Relaxed crystal structures

LaY2C6 (C2/m), relaxed in r2SCAN:
{"group": "C2/m", "cell": {"a": 7.42, "b": 3.746, "c": 9.775, "beta": 98.44}, "sites": [["La", "2a", 0, 0, 0], ["Y", "4i", 0.3326, 0, 0.339], ["C", "4i", 0.0706, 0, 0.4687], ["C", "4i", 0.2648, 0, 0.8496], ["C", "4i", 0.4015, 0, 0.7816]]}

Y2ZrB6 (P6/mmm), relaxed in r2SCAN:
{"group": "P6/mmm", "cell": {"a": 3.245, "c": 11.312}, "sites": [["Zr", "1a", 0, 0, 0], ["Y", "2e", 0, 0, 0.3289], ["B", "4h", "1/3", "2/3", 0.1543], ["B", "2d", "1/3", "2/3", 0.5]]}

LuY2Au6 (I4/mmm), relaxed in r2SCAN:
{"group": "I4/mmm", "cell": {"a": 3.701, "c": 26.928}, "sites": [["Lu", "2a", 0, 0, 0], ["Y", "4e", 0, 0, 0.3339], ["Au", "4e", 0, 0, 0.1102], ["Au", "4e", 0, 0, 0.2217], ["Au", "4e", 0, 0, 0.4464]]}

CaY2Au6 (I4/mmm), relaxed in r2SCAN:
{"group": "I4/mmm", "cell": {"a": 3.73, "c": 27.105}, "sites": [["Ca", "2a", 0, 0, 0], ["Y", "4e", 0, 0, 0.3331], ["Au", "4e", 0, 0, 0.1119], ["Au", "4e", 0, 0, 0.2221], ["Au", "4e", 0, 0, 0.4444]]}

Y2Au6In (I4/mmm), relaxed in r2SCAN:
{"group": "I4/mmm", "cell": {"a": 3.699, "c": 26.888}, "sites": [["In", "2a", 0, 0, 0], ["Y", "4e", 0, 0, 0.3341], ["Au", "4e", 0, 0, 0.1091], ["Au", "4e", 0, 0, 0.222], ["Au", "4e", 0, 0, 0.4462]]}

Y2Au6Cd (I4/mmm), relaxed in r2SCAN:
{"group": "I4/mmm", "cell": {"a": 3.682, "c": 26.845}, "sites": [["Cd", "2a", 0, 0, 0], ["Y", "4e", 0, 0, 0.3346], ["Au", "4e", 0, 0, 0.1077], ["Au", "4e", 0, 0, 0.2219], ["Au", "4e", 0, 0, 0.4466]]}

Y2MgAu6 (I4/mmm), relaxed in r2SCAN:
{"group": "I4/mmm", "cell": {"a": 3.659, "c": 26.773}, "sites": [["Mg", "2a", 0, 0, 0], ["Y", "4e", 0, 0, 0.3354], ["Au", "4e", 0, 0, 0.1062], ["Au", "4e", 0, 0, 0.2216], ["Au", "4e", 0, 0, 0.4483]]}

Y2MgAg6 (I4/mmm), relaxed in r2SCAN:
{"group": "I4/mmm", "cell": {"a": 3.599, "c": 28.038}, "sites": [["Mg", "2a", 0, 0, 0], ["Y", "4e", 0, 0, 0.3354], ["Ag", "4e", 0, 0, 0.1029], ["Ag", "4e", 0, 0, 0.2248], ["Ag", "4e", 0, 0, 0.448]]}

LiY2Au6 (I4/mmm), relaxed in r2SCAN:
{"group": "I4/mmm", "cell": {"a": 3.646, "c": 26.679}, "sites": [["Li", "2a", 0, 0, 0], ["Y", "4e", 0, 0, 0.3363], ["Au", "4e", 0, 0, 0.1042], ["Au", "4e", 0, 0, 0.2214], ["Au", "4e", 0, 0, 0.4484]]}

Y2Au6Cd (I4/mmm), relaxed in PBEsol:
{"group": "I4/mmm", "cell": {"a": 3.628, "c": 26.716}, "sites": [["Cd", "2a", 0, 0, 0], ["Y", "4e", 0, 0, 0.3346], ["Au", "4e", 0, 0, 0.1075], ["Au", "4e", 0, 0, 0.2223], ["Au", "4e", 0, 0, 0.4464]]}

Y2Au6Cd (Immm), relaxed in r2SCAN:
{"group": "Immm", "cell": {"a": 10.76, "b": 3.786, "c": 8.948}, "sites": [["Cd", "2a", 0, 0, 0], ["Y", "4e", 0.3287, 0, 0], ["Au", "4i", 0, 0, 0.3323], ["Au", "8m", 0.3367, 0, 0.3359]]}

Y2Au6Cd (Fmmm), relaxed in r2SCAN:
{"group": "Fmmm", "cell": {"a": 5.176, "b": 8.98, "c": 15.618}, "sites": [["Y", "8i", 0, 0, 0.34], ["Au", "8h", 0, 0.3216, 0], ["Au", "16m", 0, 0.163, 0.1702], ["Cd", "4a", 0, 0, 0]]}
